Relaxed structures: Pm-3m KMgF3(100) on I41/amd TiO2(112)

2 cells of KMgF3(100) on 1 of TiO2(112), with [01-1] along [1-10]; the film is strained by −2.3% and −4.2% in the plane and +2.2% along its normal. The learned potential PET-MAD placed the film on the substrate, for up to three pairs of terminations. DFT then relaxed up to 6 Å on each side of the interface, with the rest of the substrate held and the rest of the film rigid, and the same atoms of each slab alone.

The interface (30 F, 10 K, 10 Mg, 32 O and 16 Ti atoms), relaxed in r2SCAN+rVV10:
98
Lattice="5.3533 0 0 0 5.4594 0 0 0 51.84" pbc="T T F"
O 5.276 2.22 6.753
O 4.09 4.95 6.755
Ti 4.228 1.005 7.74
Ti 5.136 3.733 7.74
O 0.067 0.151 8.734
O 3.947 2.88 8.735
O 2.679 0.786 8.995
O 1.334 3.515 8.997
Ti 2.595 2.453 10.023
Ti 1.419 5.182 10.019
O 1.326 1.464 10.988
O 2.688 4.193 10.989
O 3.99 2.121 11.373
O 0.023 4.851 11.371
Ti 0 1.102 12.334
Ti 4.015 3.832 12.334
O 4.015 0.102 13.307
O 0 2.831 13.307
O 1.338 0.79 13.694
O 2.677 3.52 13.694
Ti 1.338 2.519 14.667
Ti 2.677 5.249 14.667
O 2.677 1.519 15.64
O 1.338 4.249 15.64
O 0 2.208 16.027
O 4.015 4.937 16.027
Ti 4.015 1.207 17
Ti 0 3.937 17
O 0 0.207 17.973
O 4.015 2.937 17.973
O 2.677 0.895 18.36
O 1.338 3.625 18.36
Ti 2.677 2.625 19.333
Ti 1.338 5.354 19.333
O 1.31 1.616 20.29
O 2.706 4.346 20.29
O 4.004 2.271 20.692
O 0.013 5 20.691
Ti 5.3 1.289 21.659
Ti 4.07 4.018 21.656
O 4.065 0.216 22.703
O 5.308 2.946 22.703
O 1.35 0.919 22.91
O 2.67 3.65 22.912
Ti 2.524 0.082 23.946
Ti 1.494 2.812 23.945
O 2.672 1.651 24.847
O 1.345 4.381 24.846
F 4.552 0.191 26.513
F 4.819 2.919 26.513
Mg 3.359 1.689 26.884
Mg 0.658 4.419 26.883
F 1.945 0.373 27.085
F 2.072 3.103 27.085
K 0.711 1.712 28.901
F 3.493 1.694 28.888
F 0.524 4.423 28.887
K 3.307 4.441 28.902
F 2.009 0.335 30.88
Mg 3.36 1.7 30.921
F 2.009 3.065 30.88
Mg 0.658 4.43 30.921
F 4.687 0.336 30.964
F 4.684 3.066 30.964
K 0.671 1.699 32.947
F 3.347 1.699 32.947
F 0.671 4.428 32.947
K 3.347 4.428 32.947
F 2.009 0.334 34.966
F 4.686 0.334 34.966
Mg 3.347 1.699 34.966
F 2.009 3.063 34.966
F 4.686 3.063 34.966
Mg 0.671 4.428 34.966
K 0.671 1.699 36.985
F 3.347 1.699 36.985
F 0.671 4.428 36.985
K 3.347 4.428 36.985
F 2.009 0.334 39.004
F 4.686 0.334 39.004
Mg 3.347 1.699 39.004
F 2.009 3.063 39.004
F 4.686 3.063 39.004
Mg 0.671 4.428 39.004
K 0.667 1.695 41.026
F 3.346 1.699 41.028
F 0.669 4.429 41.028
K 3.343 4.425 41.026
F 2.008 0.334 43.048
F 4.684 3.064 43.048
F 4.684 0.334 43.05
Mg 3.346 1.699 43.059
F 2.008 3.063 43.05
Mg 0.67 4.429 43.059
K 0.672 1.701 45.041
K 3.348 4.43 45.041
F 3.347 1.7 45.08
F 0.67 4.43 45.08

The strained slab of Pm-3m KMgF3(100) alone (30 F, 10 K and 10 Mg atoms), relaxed in r2SCAN+rVV10:
50
Lattice="5.3533 0 0 0 5.4594 0 0 0 32" pbc="T T F"
F 2.008 0.323 6.872
F 4.685 0.321 6.869
F 2.009 3.05 6.869
F 4.685 3.053 6.872
Mg 3.349 1.687 6.994
Mg 0.672 4.417 6.994
K 0.673 1.688 8.91
K 3.349 4.417 8.91
F 3.348 1.687 8.962
F 0.671 4.416 8.962
F 2.01 0.321 10.97
F 4.687 0.32 10.969
Mg 3.35 1.686 10.979
F 2.01 3.05 10.969
F 4.687 3.051 10.97
Mg 0.673 4.416 10.979
K 0.672 1.686 12.998
F 3.349 1.686 12.998
F 0.672 4.415 12.998
K 3.349 4.415 12.998
F 2.01 0.321 15.017
F 4.687 0.321 15.017
Mg 3.349 1.686 15.017
F 2.01 3.051 15.017
F 4.687 3.051 15.017
Mg 0.672 4.415 15.017
K 0.672 1.686 17.036
F 3.349 1.686 17.036
F 0.672 4.415 17.036
K 3.349 4.415 17.036
F 2.01 0.321 19.055
F 4.687 0.321 19.055
Mg 3.349 1.686 19.055
F 2.01 3.051 19.055
F 4.687 3.051 19.055
Mg 0.672 4.415 19.055
K 0.668 1.682 21.077
F 3.347 1.686 21.079
F 0.671 4.416 21.079
K 3.345 4.412 21.077
F 2.009 0.322 23.099
F 4.686 0.321 23.102
Mg 3.348 1.686 23.11
F 2.009 3.051 23.102
F 4.686 3.051 23.099
Mg 0.671 4.416 23.11
K 0.673 1.688 25.092
F 3.348 1.688 25.131
F 0.672 4.417 25.131
K 3.35 4.418 25.092

The interface (30 F, 10 K, 10 Mg, 32 O and 16 Ti atoms), relaxed in r2SCAN+rVV10:
98
Lattice="5.3533 0 0 0 5.4594 0 0 0 51.84" pbc="T T F"
O 5.276 2.22 6.52
O 4.09 4.95 6.522
Ti 4.228 1.005 7.508
Ti 5.136 3.733 7.507
O 0.067 0.151 8.501
O 3.947 2.88 8.502
O 2.679 0.786 8.762
O 1.334 3.515 8.764
Ti 2.595 2.453 9.79
Ti 1.419 5.182 9.787
O 1.326 1.464 10.755
O 2.688 4.193 10.757
O 3.99 2.121 11.14
O 0.023 4.851 11.139
Ti 0 1.102 12.101
Ti 4.015 3.832 12.101
O 4.015 0.102 13.074
O 0 2.831 13.074
O 1.338 0.79 13.461
O 2.677 3.52 13.461
Ti 1.338 2.519 14.434
Ti 2.677 5.249 14.434
O 2.677 1.519 15.407
O 1.338 4.249 15.407
O 0 2.208 15.794
O 4.015 4.937 15.794
Ti 4.015 1.207 16.767
Ti 0 3.937 16.767
O 0 0.207 17.74
O 4.015 2.937 17.74
O 2.677 0.895 18.127
O 1.338 3.625 18.127
Ti 2.677 2.625 19.1
Ti 1.338 5.354 19.1
O 1.312 1.617 20.061
O 2.702 4.347 20.061
O 4.007 2.273 20.457
O 0.006 5.003 20.457
Ti 5.298 1.29 21.424
Ti 4.068 4.02 21.425
O 4.063 0.212 22.486
O 5.302 2.941 22.486
O 1.334 0.894 22.67
O 2.678 3.624 22.671
Ti 2.508 0.069 23.712
Ti 1.503 2.799 23.712
O 2.609 1.612 24.652
O 1.401 4.342 24.652
F 0.626 2.409 26.95
F 3.366 5.139 26.951
K 3.334 2.434 27.068
K 0.658 5.163 27.066
F 1.996 1.055 29
F 4.669 1.057 29.023
Mg 0.655 2.42 28.978
F 1.994 3.785 29
F 4.674 3.787 29.023
Mg 3.336 5.149 28.978
F 0.661 2.418 31.022
K 3.334 2.418 31.031
K 0.656 5.148 31.031
F 3.328 5.148 31.022
F 1.994 1.053 33.047
F 4.671 1.053 33.047
Mg 0.656 2.418 33.047
F 1.994 3.783 33.047
F 4.671 3.783 33.047
Mg 3.333 5.147 33.047
F 0.656 2.418 35.066
K 3.333 2.418 35.066
K 0.656 5.147 35.066
F 3.333 5.147 35.066
F 1.994 1.053 37.085
F 4.671 1.053 37.085
Mg 0.656 2.418 37.085
F 1.994 3.783 37.085
F 4.671 3.783 37.085
Mg 3.333 5.147 37.085
F 0.656 2.418 39.104
K 3.333 2.418 39.104
K 0.656 5.147 39.104
F 3.333 5.147 39.104
F 1.994 1.051 41.133
F 4.671 1.054 41.132
Mg 0.659 2.418 41.123
F 1.994 3.784 41.132
F 4.67 3.78 41.133
Mg 3.336 5.148 41.123
F 0.657 2.419 43.14
F 3.333 5.149 43.14
K 3.333 2.418 43.191
K 0.656 5.148 43.191
Mg 0.655 2.418 45.109
Mg 3.332 5.147 45.109
F 1.992 1.051 45.234
F 4.667 1.055 45.231
F 1.99 3.784 45.231
F 4.669 3.781 45.234

The strained slab of Pm-3m KMgF3(100) alone (30 F, 10 K and 10 Mg atoms), relaxed in r2SCAN+rVV10:
50
Lattice="5.3533 0 0 0 5.4594 0 0 0 32" pbc="T T F"
F 0.65 2.413 6.872
K 3.328 2.413 6.913
K 0.651 5.143 6.913
F 3.327 5.143 6.872
F 1.989 1.048 8.9
F 4.665 1.048 8.901
Mg 0.65 2.413 8.883
F 1.988 3.778 8.901
F 4.665 3.777 8.9
Mg 3.327 5.142 8.883
F 0.651 2.412 10.918
K 3.327 2.413 10.924
K 0.651 5.142 10.924
F 3.327 5.142 10.918
F 1.989 1.047 12.944
F 4.666 1.047 12.944
Mg 0.651 2.412 12.944
F 1.989 3.777 12.944
F 4.666 3.777 12.944
Mg 3.328 5.142 12.944
F 0.651 2.412 14.964
K 3.328 2.412 14.964
K 0.651 5.142 14.964
F 3.328 5.142 14.964
F 1.989 1.047 16.983
F 4.666 1.047 16.983
Mg 0.651 2.412 16.983
F 1.989 3.777 16.983
F 4.666 3.777 16.983
Mg 3.328 5.142 16.983
F 0.651 2.412 19.002
K 3.328 2.412 19.002
K 0.651 5.142 19.002
F 3.328 5.142 19.002
F 1.988 1.045 21.031
F 4.665 1.049 21.029
Mg 0.654 2.413 21.02
F 1.989 3.779 21.029
F 4.665 3.775 21.031
Mg 3.33 5.143 21.02
F 0.651 2.413 23.038
F 3.328 5.143 23.038
K 3.328 2.413 23.089
K 0.651 5.142 23.089
Mg 0.65 2.412 25.007
Mg 3.327 5.142 25.007
F 1.987 1.045 25.132
F 4.662 1.049 25.129
F 1.985 3.779 25.129
F 4.664 3.775 25.132
